Relaxed point defects in PtN2 (Pa-3)

Each is one defect in a periodic cell, named by the atoms that it adds and removes. Nearby atoms may have rearranged, and its site needn't be the most stable one. Unless it was free, the lattice is the bulk crystal's, which may come from another functional.

One interstitial H atom (HN32Pt16, net moment 1 μB), relaxed in r2SCAN with the lattice free:
49
Lattice="-4.8801 -4.8146 -4.852 -4.8421 -4.8019 4.8012 -4.8786 4.8512 4.8139" pbc="T T T"
N -6.943 -2.016 -2.059
N -5.293 -4.429 -2.039
N -4.807 -1.931 -0.511
N -7.707 -4.424 -0.444
N -9.295 -2.001 -0.445
H -3.77 -1.996 -0.38
Pt -9.709 -4.83 -0.043
Pt -7.339 -2.416 -0.029
N -6.879 -5.231 0.376
N -10.009 -2.843 0.401
N -5.382 -2.831 0.39
N -6.938 -0.387 0.38
N -2.006 -0.435 0.407
N -9.322 -5.221 1.966
N -7.704 -2.816 1.986
N -9.329 -0.383 1.968
N -4.466 -0.405 1.973
N -7.738 2.017 1.993
N -2.87 1.981 1.984
Pt -9.783 -7.224 2.326
Pt -7.286 -4.83 2.388
Pt -9.707 -2.391 2.387
Pt -4.854 -2.412 2.374
Pt -7.309 0.015 2.393
Pt -2.429 -0.021 2.397
Pt -4.878 2.409 2.393
N -10.155 -4.389 2.767
N -5.261 -4.421 2.791
N -11.747 -1.983 2.78
N -6.876 -1.997 2.788
N -5.278 0.401 2.807
N -6.889 2.822 2.804
N -12.589 -4.377 4.359
N -7.699 -4.432 4.387
N -9.306 -1.968 4.39
N -4.428 -2.018 4.377
N -7.676 0.42 4.399
Pt -9.784 -4.767 4.781
Pt -12.166 -2.38 4.778
Pt -7.286 -2.414 4.789
Pt -9.731 0.035 4.784
Pt -7.144 2.38 4.833
Pt -4.874 4.828 4.81
N -10.135 -2.775 5.204
N -5.254 -2.834 5.185
N -6.871 -0.418 5.207
N -9.315 -0.383 6.788
N -7.674 2.015 6.804
Pt -7.294 0.014 7.206

One interstitial He atom (HeN64Pt32), relaxed in r2SCAN with the lattice free:
97
Lattice="9.6566 -0.0128 0.0129 -0.0128 9.6566 -0.0129 0.0129 -0.0129 9.6566" pbc="T T T"
Pt 0.01 0.016 -0.001
Pt 7.246 2.414 0.011
N 2.749 4.501 0.329
N 4.443 1.957 0.4
N 9.253 2.007 0.421
N 7.648 4.418 0.418
N 4.414 6.841 0.393
N 9.241 6.839 0.41
N 7.653 9.246 0.406
N 2.826 9.259 0.399
He 3.749 3.502 1.328
N 2.018 2.007 2.017
N 6.865 1.99 2.022
N 0.41 4.437 1.994
N 5.293 4.43 2.023
N 2 6.847 1.986
N 6.838 6.828 2.004
N 5.247 9.233 1.996
N 0.414 9.259 1.989
Pt 2.431 0.005 2.416
Pt 7.265 -0.008 2.426
Pt 0.016 2.424 2.413
Pt 7.256 4.831 2.424
Pt 2.392 4.853 2.409
Pt 4.833 7.234 2.406
Pt 0.002 7.255 2.403
Pt 4.893 2.357 2.473
N 4.443 0.385 2.84
N 9.266 0.407 2.838
N 7.674 2.822 2.84
N 4.437 5.232 2.823
N 9.252 5.239 2.832
N 7.656 7.648 2.825
N 2.828 7.654 2.81
N 2.82 2.807 2.873
N 2.02 0.406 4.421
N 6.852 0.399 4.431
N 0.423 2.826 4.418
N 5.261 2.808 4.445
N 2.011 5.236 4.413
N 6.841 5.23 4.424
N 5.245 7.641 4.41
N 0.416 7.656 4.405
Pt 0.017 0.002 4.828
Pt 2.419 2.406 4.835
Pt 7.258 2.404 4.845
Pt 0.007 4.832 4.821
Pt 4.836 4.819 4.826
Pt 2.419 7.241 4.814
Pt 7.248 7.233 4.828
Pt 4.833 9.642 4.825
N 9.259 1.992 5.249
N 2.832 4.412 5.228
N 7.661 4.411 5.246
N 4.422 6.823 5.228
N 9.251 6.823 5.238
N 2.827 9.241 5.228
N 7.658 9.236 5.238
N 4.429 1.99 5.254
N 2.011 1.998 6.831
N 6.843 1.992 6.846
N 0.411 4.42 6.821
N 5.243 4.409 6.833
N 2.007 6.836 6.814
N 6.838 6.821 6.831
N 0.414 9.249 6.818
N 5.245 9.238 6.826
Pt 2.431 -0.003 7.243
Pt 0.009 2.414 7.238
Pt 2.411 4.835 7.22
Pt 7.248 4.818 7.246
Pt 0.003 7.247 7.227
Pt 4.836 7.236 7.232
Pt 7.261 -0.011 7.253
Pt 4.839 2.404 7.252
N 2.826 2.823 7.646
N 4.42 5.238 7.64
N 2.831 7.653 7.635
N 4.437 0.399 7.659
N 9.264 0.399 7.665
N 7.661 2.815 7.664
N 9.247 5.231 7.651
N 7.658 7.643 7.651
N 2.027 0.405 9.247
N 0.416 2.831 9.236
N 1.967 5.283 9.191
N 5.252 7.642 9.235
N 0.414 7.66 9.23
N 6.857 0.396 9.256
N 5.256 2.801 9.255
N 6.846 5.227 9.251
Pt 2.41 2.408 9.629
Pt 4.842 4.845 9.633
Pt 2.415 7.254 9.634
Pt 4.857 -0.018 9.655
Pt 9.653 4.826 9.651
Pt 7.254 7.231 9.655

One interstitial Fe atom (FeN64Pt32, net moment 2 μB), relaxed in r2SCAN with the lattice free:
97
Lattice="9.6885 -0.0002 -0.014 -0.0002 9.6939 0.0059 -0.014 0.006 9.7564" pbc="T T T"
N 9.269 2.017 0.282
N 4.46 2.035 0.352
N 7.672 4.434 0.39
N 2.847 4.458 0.37
N 9.266 6.826 0.393
N 4.435 6.859 0.388
N 2.855 9.238 0.4
N 7.622 9.267 0.369
Fe 1.185 1.396 1.054
N 6.835 2.022 1.992
N 5.241 4.439 1.994
N 2.002 6.849 2.009
N 6.85 6.868 1.998
N 0.372 9.298 2.049
N 5.249 9.277 2.003
N 0.377 4.453 2.06
Pt 7.251 0.004 2.415
N 1.96 2.027 2.425
Pt 4.833 2.426 2.405
Pt 2.406 4.849 2.429
Pt 7.243 4.859 2.417
Pt 4.843 7.259 2.414
Pt 9.673 7.277 2.422
Pt 2.462 9.63 2.523
Pt 9.592 2.505 2.611
N 4.45 0.396 2.841
N 7.605 2.863 2.84
N 4.426 5.254 2.822
N 9.258 5.288 2.848
N 2.843 7.63 2.845
N 7.664 7.688 2.825
N 9.226 0.414 2.885
N 2.854 2.878 2.948
N 6.851 0.413 4.436
N 5.249 2.836 4.431
N 6.843 5.265 4.441
N 5.244 7.676 4.442
N 2.027 0.396 4.504
N 1.997 5.262 4.454
N 0.398 7.687 4.454
N 0.401 2.871 4.595
Pt 4.839 4.854 4.847
Pt 7.254 7.274 4.849
Pt 2.438 2.445 4.924
Pt 7.248 2.43 4.86
Pt 9.669 4.869 4.886
Pt 2.417 7.262 4.869
Pt -0.007 9.689 4.883
Pt 4.849 9.688 4.864
N 4.448 2.014 5.261
N 9.265 2.02 5.321
N 7.658 4.445 5.271
N 2.83 4.46 5.274
N 4.429 6.858 5.269
N 9.262 6.877 5.26
N 2.841 9.267 5.305
N 7.667 9.283 5.261
N 2.03 2.028 6.876
N 6.864 2.007 6.876
N 0.398 4.447 6.9
N 5.256 4.449 6.863
N 1.995 6.873 6.892
N 6.841 6.857 6.873
N 0.407 9.266 6.879
N 5.245 9.28 6.884
Pt -0.007 2.43 7.301
Pt 4.869 2.435 7.253
Pt 7.256 4.848 7.289
Pt 2.421 4.874 7.268
Pt 4.833 7.271 7.292
Pt 9.672 7.254 7.285
Pt 2.429 9.687 7.306
Pt 7.249 9.686 7.277
N 2.898 2.898 7.571
N 4.435 0.417 7.694
N 9.255 0.384 7.651
N 7.676 2.83 7.699
N 4.433 5.263 7.692
N 9.266 5.256 7.71
N 2.818 7.681 7.718
N 7.655 7.669 7.698
N 2.027 0.369 9.304
N 6.82 0.414 9.296
N 0.392 2.884 9.25
N 5.276 2.853 9.3
N 1.999 5.267 9.313
N 6.849 5.257 9.313
N 0.383 7.608 9.317
N 5.233 7.684 9.318
Pt 2.54 2.523 9.548
Pt 9.575 9.585 9.613
Pt 4.828 0.007 9.72
Pt 7.255 2.432 9.714
Pt 9.664 4.846 9.739
Pt 4.839 4.863 9.723
Pt 2.409 7.258 9.74
Pt 7.236 7.264 9.727

One interstitial Zn atom (N64Pt32Zn, net moment 1.2 μB), relaxed in r2SCAN with the lattice free:
97
Lattice="9.7203 0.0148 -0.0162 0.0148 9.7282 -0.0208 -0.0162 -0.0208 9.709" pbc="T T T"
N 2.872 4.49 0.297
N 4.444 2.031 0.383
N 9.28 2.024 0.351
N 7.697 4.468 0.371
N 4.468 6.91 0.361
N 9.315 6.911 0.37
N 2.853 9.336 0.38
N 7.703 9.327 0.367
N 0.316 4.491 1.946
N 2.023 1.949 1.968
N 6.849 2.011 1.982
N 5.31 4.444 1.971
N 6.889 6.888 1.976
N 2.025 7.013 1.958
N 0.41 9.3 1.993
N 5.271 9.321 1.972
Pt 2.627 5.081 2.211
Pt 9.609 2.348 2.357
Pt 4.861 2.408 2.397
Pt 7.285 4.866 2.389
Pt 4.893 7.309 2.384
Pt 9.716 7.321 2.387
Pt 2.438 9.721 2.399
Pt 7.281 9.715 2.383
N 4.444 0.403 2.819
N 9.275 0.366 2.822
N 2.888 2.713 2.802
N 7.654 2.822 2.807
N 4.559 5.298 2.788
N 9.249 5.329 2.791
N 7.696 7.704 2.803
N 2.855 7.752 2.814
Zn 1.376 3.783 3.457
N 6.858 0.393 4.427
N 5.249 2.826 4.42
N 6.86 5.271 4.413
N 0.41 7.689 4.429
N 5.274 7.699 4.409
N 2.007 0.362 4.463
N 0.282 2.714 4.539
N 2.064 5.328 4.49
Pt 7.246 2.408 4.845
Pt 4.862 4.857 4.827
Pt 2.438 7.3 4.844
Pt 7.278 7.295 4.822
Pt 4.868 9.708 4.821
Pt 9.704 9.7 4.836
Pt 2.463 2.315 4.929
Pt 9.625 4.912 4.907
N 4.454 6.879 5.229
N 9.292 6.922 5.246
N 7.687 9.303 5.232
N 9.22 1.949 5.313
N 4.472 1.989 5.26
N 7.643 4.447 5.252
N 2.879 4.459 5.29
N 2.848 9.285 5.252
N 5.252 4.444 6.845
N 2.015 6.879 6.847
N 6.871 6.882 6.839
N 5.267 9.305 6.838
N 1.997 1.992 6.912
N 6.85 2.009 6.859
N 0.373 4.442 6.885
N 0.404 9.298 6.862
Pt 4.857 7.291 7.244
Pt 7.279 9.718 7.247
Pt 4.844 2.42 7.269
Pt 9.682 2.418 7.285
Pt 2.416 4.86 7.259
Pt 7.262 4.863 7.26
Pt 9.71 7.304 7.254
Pt 2.429 9.707 7.269
N 4.431 0.399 7.677
N 9.282 0.399 7.682
N 2.821 2.834 7.692
N 7.668 2.838 7.67
N 4.436 5.273 7.652
N 9.283 5.283 7.676
N 2.841 7.693 7.658
N 7.69 7.704 7.658
N 1.999 5.283 9.239
N 1.994 0.399 9.296
N 6.852 0.399 9.278
N 0.382 2.829 9.299
N 5.248 2.832 9.272
N 6.869 5.273 9.268
N 0.399 7.698 9.276
N 5.27 7.706 9.255
Pt 4.839 -0.008 9.688
Pt 2.41 2.419 9.693
Pt 7.256 2.421 9.675
Pt 4.86 4.861 9.65
Pt 9.686 4.871 9.665
Pt 2.425 7.319 9.665
Pt 7.282 7.292 9.669
Pt 9.706 9.718 9.665

One interstitial Na atom (N64NaPt32), relaxed in r2SCAN with the lattice free:
97
Lattice="9.7041 0.0209 0.0209 0.0209 9.7041 0.0209 0.0209 0.0209 9.7041" pbc="T T T"
N 4.478 2.053 0.411
N 9.209 2.077 0.378
N 2.869 4.486 0.429
N 7.693 4.456 0.424
N 4.453 6.886 0.428
N 9.289 6.853 0.442
N 2.876 9.275 0.403
N 7.641 9.281 0.408
Na 1.099 1.09 1.086
N 6.893 2.039 2.018
N 0.425 4.469 2.049
N 5.287 4.474 2.029
N 2.031 6.884 2.034
N 6.883 6.886 2.036
N 5.298 9.314 2.034
N 0.392 9.2 2.072
N 2.172 2.163 2.158
Pt 4.902 2.466 2.45
Pt 7.29 4.879 2.446
Pt 4.879 7.295 2.444
Pt 7.309 9.723 2.447
Pt 9.685 2.538 2.524
Pt 2.464 4.893 2.462
Pt 9.712 7.282 2.472
Pt 2.537 9.676 2.533
N 4.495 0.434 2.855
N 9.284 0.408 2.862
N 2.944 2.935 2.93
N 7.679 2.871 2.855
N 4.474 5.292 2.857
N 9.303 5.297 2.879
N 2.868 7.67 2.866
N 7.705 7.704 2.856
N 6.895 0.433 4.44
N 2.062 0.416 4.464
N 0.443 2.86 4.482
N 5.301 2.862 4.461
N 2.043 5.278 4.469
N 6.894 5.286 4.462
N 0.438 7.684 4.451
N 5.295 7.704 4.46
Pt 7.304 2.449 4.866
Pt 2.475 2.455 4.888
Pt 0.023 4.863 4.872
Pt 4.885 4.876 4.872
Pt 2.46 7.281 4.874
Pt 7.305 7.297 4.87
Pt 0.043 9.701 4.854
Pt 4.906 9.718 4.879
N 4.483 2.034 5.273
N 9.323 2.038 5.284
N 2.871 4.465 5.287
N 7.713 4.464 5.281
N 4.475 6.885 5.281
N 9.318 6.893 5.289
N 2.893 9.294 5.292
N 7.731 9.31 5.273
N 0.456 9.28 6.848
N 2.048 2.022 6.88
N 6.895 2.04 6.869
N 0.442 4.444 6.881
N 5.295 4.466 6.88
N 2.049 6.874 6.882
N 6.894 6.885 6.88
N 5.302 9.309 6.888
Pt 0.028 2.431 7.274
Pt 4.888 2.451 7.277
Pt 2.458 4.87 7.29
Pt 7.306 4.875 7.292
Pt 4.884 7.296 7.292
Pt 9.731 7.281 7.294
Pt 2.486 9.703 7.277
Pt 7.307 9.722 7.276
N 9.29 0.412 7.627
N 4.465 0.429 7.679
N 2.88 2.859 7.666
N 7.713 2.861 7.691
N 4.473 5.286 7.7
N 9.319 5.277 7.718
N 2.87 7.696 7.699
N 7.711 7.702 7.698
N 2.086 0.383 9.196
N 6.862 0.447 9.275
N 0.417 2.867 9.27
N 5.306 2.884 9.289
N 2.047 5.289 9.309
N 6.902 5.293 9.304
N 0.421 7.632 9.277
N 5.286 7.722 9.305
Pt 9.604 9.595 9.59
Pt 4.868 0.034 9.696
Pt 2.547 2.528 9.671
Pt 7.291 2.477 9.698
Pt 4.893 4.897 9.713
Pt 9.731 4.88 9.734
Pt 2.461 7.3 9.718
Pt 7.29 7.298 9.718

One interstitial Ni atom (N64NiPt32), relaxed in r2SCAN with the lattice free:
97
Lattice="9.6898 -0.0004 -0.0051 -0.0004 9.6916 0.0072 -0.005 0.0071 9.7317" pbc="T T T"
N 2.838 4.427 0.012
Pt 0.002 4.843 0.016
Pt 2.428 7.264 0.004
Pt 7.284 7.269 0.005
Pt 9.685 9.67 0.007
N 4.469 2.003 0.374
N 9.276 1.997 0.411
N 7.687 4.433 0.426
N 4.457 6.864 0.385
N 9.288 6.852 0.427
N 2.839 9.266 0.42
N 7.68 9.277 0.422
Ni 3.585 3.681 1.327
N 1.969 1.971 2.021
N 6.918 1.988 2.039
N 6.859 6.852 2.027
N 0.412 9.279 2.035
N 5.271 9.254 2.02
N 0.401 4.457 2.062
N 5.24 4.452 2.07
N 2.007 6.888 2.052
Pt -0.002 2.424 2.446
Pt 7.26 4.848 2.447
Pt 4.853 7.266 2.436
Pt 9.687 7.273 2.449
Pt 2.423 9.683 2.442
Pt 7.287 9.675 2.444
Pt 4.955 2.322 2.523
Pt 2.336 4.942 2.613
N 9.287 0.405 2.846
N 4.456 0.356 2.855
N 2.787 2.809 2.859
N 7.7 2.83 2.861
N 4.431 5.302 2.916
N 9.257 5.264 2.864
N 2.835 7.696 2.863
N 7.673 7.667 2.856
N 2.014 0.407 4.448
N 6.868 0.395 4.459
N 0.399 2.833 4.462
N 5.267 2.812 4.491
N 6.846 5.249 4.46
N 0.403 7.679 4.477
N 5.256 7.674 4.456
N 1.948 5.307 4.577
Pt 2.406 2.409 4.856
Pt 7.271 2.412 4.879
Pt 4.842 4.85 4.872
Pt 9.661 4.85 4.899
Pt 2.414 7.289 4.901
Pt 7.265 7.263 4.874
Pt -0.001 9.686 4.878
Pt 4.851 9.676 4.875
N 4.427 1.995 5.283
N 9.276 2.003 5.272
N 2.812 4.44 5.287
N 7.66 4.425 5.28
N 4.433 6.862 5.28
N 9.268 6.862 5.297
N 2.837 9.288 5.28
N 7.681 9.272 5.29
N 1.987 1.987 6.855
N 6.852 2.007 6.891
N 0.387 4.434 6.897
N 5.26 4.433 6.856
N 2.003 6.872 6.895
N 6.862 6.86 6.891
N 0.402 9.274 6.895
N 5.257 9.286 6.894
Pt 4.838 2.412 7.283
Pt 9.67 2.411 7.288
Pt 7.273 4.846 7.296
Pt 2.391 4.862 7.254
Pt 4.853 7.278 7.285
Pt 9.683 7.269 7.31
Pt 2.414 9.675 7.296
Pt 7.267 9.688 7.307
N 4.444 5.277 7.638
N 4.433 0.407 7.705
N 9.276 0.4 7.708
N 2.799 2.805 7.651
N 7.668 2.83 7.71
N 9.27 5.255 7.72
N 2.835 7.675 7.715
N 7.679 7.68 7.716
N 1.969 5.301 9.233
N 1.988 0.352 9.303
N 6.86 0.412 9.32
N 0.374 2.816 9.301
N 5.292 2.83 9.265
N 6.907 5.279 9.313
N 0.408 7.674 9.335
N 5.265 7.697 9.309
Pt 2.348 2.335 9.613
Pt 4.914 4.911 9.598
Pt 7.273 2.424 9.728
Pt 4.852 9.693 9.727

One interstitial Cu atom (CuN64Pt32), relaxed in r2SCAN with the lattice free:
97
Lattice="9.71 -0.0154 0.0154 -0.0153 9.71 -0.0154 0.0153 -0.0153 9.71" pbc="T T T"
Pt 7.284 2.411 0.009
N 2.705 4.56 0.281
N 4.493 1.961 0.368
N 9.282 1.996 0.425
N 7.677 4.434 0.421
N 4.443 6.886 0.375
N 9.286 6.866 0.414
N 2.83 9.298 0.391
N 7.684 9.284 0.41
Cu 3.729 3.536 1.305
N 1.974 1.958 2.029
N 0.379 4.466 2.019
N 1.991 6.91 2.008
N 6.871 6.852 2.019
N 0.403 9.298 2.002
N 5.278 9.252 2.004
N 6.947 1.972 2.055
N 5.304 4.472 2.069
Pt 0.002 2.422 2.433
Pt 7.284 4.847 2.446
Pt 4.857 7.263 2.419
Pt 9.695 7.275 2.436
Pt 2.418 9.691 2.414
Pt 7.299 9.675 2.433
Pt 2.333 4.941 2.483
Pt 5.002 2.263 2.578
N 2.834 7.693 2.829
N 7.684 7.667 2.844
N 4.479 0.318 2.869
N 9.317 0.389 2.859
N 2.793 2.772 2.88
N 7.723 2.821 2.869
N 4.453 5.291 2.883
N 9.277 5.259 2.857
N 2.029 0.385 4.447
N 0.413 2.822 4.447
N 0.405 7.68 4.437
N 5.268 7.658 4.437
N 6.894 0.371 4.47
N 5.293 2.786 4.523
N 6.871 5.236 4.456
N 1.993 5.263 4.479
Pt 2.422 7.271 4.849
Pt -0.003 9.692 4.843
Pt 2.418 2.395 4.86
Pt 7.299 2.393 4.89
Pt 4.854 4.832 4.86
Pt 9.698 4.829 4.873
Pt 7.282 7.252 4.858
Pt 4.857 9.661 4.86
N 4.444 1.971 5.299
N 9.308 1.981 5.275
N 2.831 4.42 5.253
N 7.69 4.415 5.275
N 4.442 6.847 5.253
N 9.293 6.846 5.272
N 2.834 9.275 5.251
N 7.696 9.264 5.272
N 2.006 1.984 6.853
N 6.876 1.981 6.892
N 0.399 4.427 6.862
N 5.268 4.416 6.858
N 6.876 6.845 6.87
N 2.011 6.86 6.852
N 0.404 9.279 6.854
N 5.268 9.275 6.869
Pt 2.408 4.846 7.249
Pt 4.858 2.392 7.288
Pt 9.7 2.389 7.286
Pt 7.289 4.828 7.28
Pt 4.861 7.265 7.261
Pt 9.705 7.254 7.281
Pt 2.421 9.678 7.258
Pt 7.283 9.677 7.283
N 4.448 5.258 7.641
N 4.458 0.379 7.698
N 9.31 0.373 7.706
N 2.815 2.806 7.665
N 7.693 2.808 7.704
N 9.292 5.239 7.691
N 2.838 7.674 7.669
N 7.696 7.666 7.69
N 1.948 5.317 9.219
N 2.017 0.347 9.279
N 6.895 0.379 9.314
N 0.371 2.817 9.277
N 5.323 2.796 9.26
N 6.918 5.257 9.287
N 0.405 7.683 9.281
N 5.281 7.682 9.277
Pt 2.339 2.343 9.619
Pt 4.922 4.916 9.61
Pt 9.689 4.842 9.705
Pt 2.419 7.286 9.679
Pt 7.297 7.262 9.707
Pt 4.87 9.675 9.688
Pt 9.704 9.671 9.708

One interstitial S atom (N64Pt32S), relaxed in r2SCAN with the lattice free:
97
Lattice="9.6996 0.0373 -0.0436 0.0373 9.7307 -0.0108 -0.0435 -0.0108 9.7289" pbc="T T T"
N 4.441 2.06 0.336
N 9.279 2.078 0.345
N 7.677 4.501 0.346
N 2.875 9.33 0.316
N 7.692 9.359 0.329
N 2.843 4.485 0.361
N 4.443 6.92 0.354
N 9.282 6.93 0.355
N 2.006 2.092 1.933
N 6.866 2.069 1.949
N 5.304 9.358 1.918
N 0.397 4.467 1.991
N 5.258 4.511 1.954
N 2.002 6.899 1.988
N 6.858 6.932 1.954
N 0.407 9.315 1.967
Pt 2.408 0.03 2.254
Pt 4.86 2.494 2.343
Pt 7.273 0.039 2.358
Pt 9.681 2.493 2.354
Pt 2.417 4.886 2.372
Pt 7.265 4.916 2.363
Pt 4.84 7.336 2.372
Pt 9.693 7.332 2.372
N 4.475 0.484 2.712
N 9.263 0.453 2.766
N 2.843 2.91 2.755
N 7.679 2.895 2.773
N 4.432 5.326 2.779
N 9.275 5.321 2.776
N 2.81 7.715 2.811
N 7.679 7.747 2.779
S 1.928 0.593 4.255
N 6.936 0.467 4.379
N 0.36 2.884 4.428
N 5.277 2.941 4.368
N 1.971 5.241 4.367
N 6.845 5.327 4.385
N 5.248 7.744 4.377
N 0.373 7.663 4.467
Pt 4.976 0.143 4.713
Pt 7.276 2.491 4.796
Pt 2.409 2.597 4.81
Pt 4.848 4.929 4.798
Pt 9.657 4.899 4.797
Pt 7.248 7.33 4.8
Pt 9.664 9.733 4.837
Pt 2.346 7.169 4.896
N 3.182 9.625 4.948
N 4.468 2.128 5.176
N 9.26 2.08 5.224
N 2.835 4.525 5.244
N 7.65 4.507 5.218
N 4.439 6.907 5.219
N 9.236 6.9 5.23
N 7.699 9.344 5.224
N 2.882 8.759 5.807
N 6.831 2.067 6.817
N 5.224 4.492 6.824
N 6.821 6.927 6.819
N 5.265 9.365 6.809
N 1.97 2.03 6.858
N 0.366 4.449 6.867
N 1.939 6.825 6.927
N 0.354 9.289 6.923
Pt 7.214 0.044 7.249
Pt 4.811 2.465 7.226
Pt 9.66 2.477 7.236
Pt 7.23 4.903 7.237
Pt 4.821 7.321 7.237
Pt 2.383 4.865 7.277
Pt 9.636 7.313 7.257
Pt 2.331 9.657 7.403
N 4.39 0.431 7.643
N 7.64 2.886 7.647
N 9.24 5.302 7.649
N 7.634 7.747 7.648
N 9.213 0.456 7.67
N 2.796 2.845 7.668
N 4.402 5.303 7.653
N 2.773 7.639 7.758
N 5.21 2.874 9.245
N 6.8 0.448 9.252
N 1.93 0.467 9.337
N 0.358 2.85 9.294
N 1.963 5.275 9.287
N 6.817 5.311 9.254
N 0.357 7.702 9.31
N 5.217 7.731 9.25
Pt 4.801 0.023 9.646
Pt 9.62 0.043 9.679
Pt 2.38 2.464 9.688
Pt 7.223 2.471 9.661
Pt 4.808 4.897 9.665
Pt 9.646 4.899 9.664
Pt 2.373 7.282 9.704
Pt 7.226 7.329 9.665

One interstitial F atom (FN64Pt32, net moment 1 μB), relaxed in r2SCAN with the lattice free:
97
Lattice="9.6679 -0.0404 -0.0161 -0.0403 9.7151 -0.0259 -0.016 -0.0259 9.6991" pbc="T T T"
Pt 0.013 0.025 0.009
N 4.418 1.994 0.325
N 9.235 2.011 0.365
N 7.621 4.431 0.38
N 2.777 4.505 0.364
N 4.391 6.857 0.368
N 9.218 6.866 0.376
N 2.806 9.306 0.386
N 7.633 9.285 0.367
N 1.803 2.356 1.736
N 6.847 1.99 1.994
N 5.181 4.397 1.966
N 0.333 4.508 1.997
N 6.811 6.843 1.972
N 1.939 6.862 1.955
N 5.251 9.211 1.963
N 0.393 9.312 2.005
N 2.684 1.722 2.299
Pt 4.834 2.267 2.326
Pt 9.605 2.436 2.377
Pt 7.195 4.824 2.396
Pt 2.343 4.979 2.392
Pt 4.814 7.227 2.381
Pt 9.612 7.263 2.392
Pt 7.232 9.675 2.38
Pt 2.455 9.567 2.475
N 4.506 0.274 2.833
N 9.281 0.388 2.822
N 7.612 2.816 2.836
N 4.402 5.259 2.792
N 9.187 5.259 2.811
N 2.785 7.58 2.813
N 7.621 7.666 2.803
F 3.059 3.421 3.365
N 6.842 0.36 4.422
N 0.375 2.844 4.447
N 5.209 2.766 4.407
N 6.79 5.223 4.407
N 5.205 7.645 4.406
N 0.363 7.692 4.429
N 2.022 0.359 4.491
N 1.941 5.287 4.465
Pt 7.212 2.379 4.83
Pt 4.794 4.823 4.824
Pt 9.611 4.821 4.828
Pt 7.206 7.243 4.817
Pt 2.369 7.256 4.846
Pt 4.806 9.657 4.827
Pt 0 -0.006 4.858
Pt 2.369 2.413 4.963
N 9.223 1.972 5.233
N 7.607 4.401 5.229
N 4.384 6.833 5.234
N 9.206 6.835 5.232
N 7.618 9.262 5.222
N 4.413 1.964 5.258
N 2.765 4.477 5.304
N 2.792 9.26 5.276
N 6.819 1.967 6.843
N 0.354 4.449 6.848
N 5.198 4.411 6.827
N 6.792 6.832 6.828
N 0.355 9.295 6.848
N 5.194 9.262 6.835
N 1.969 1.969 6.86
N 1.953 6.873 6.856
Pt 4.82 2.392 7.24
Pt 9.621 2.386 7.242
Pt 7.202 4.818 7.241
Pt 4.791 7.249 7.243
Pt 9.613 7.246 7.243
Pt 7.241 -0.044 7.263
Pt 2.365 4.863 7.254
Pt 2.368 9.682 7.266
N 2.817 2.824 7.604
N 9.204 5.231 7.65
N 7.609 7.656 7.65
N 4.419 0.376 7.675
N 9.244 0.367 7.674
N 7.627 2.802 7.656
N 4.381 5.239 7.65
N 2.784 7.683 7.669
N 5.227 2.805 9.249
N 0.346 2.868 9.246
N 1.946 5.289 9.248
N 1.995 0.401 9.301
N 6.834 0.365 9.27
N 6.789 5.224 9.256
N 0.357 7.703 9.271
N 5.199 7.651 9.253
Pt 2.357 2.486 9.576
Pt 4.787 9.667 9.644
Pt 7.223 2.389 9.668
Pt 4.782 4.823 9.662
Pt 9.604 4.833 9.662
Pt 7.201 7.242 9.661
Pt 2.363 7.279 9.661
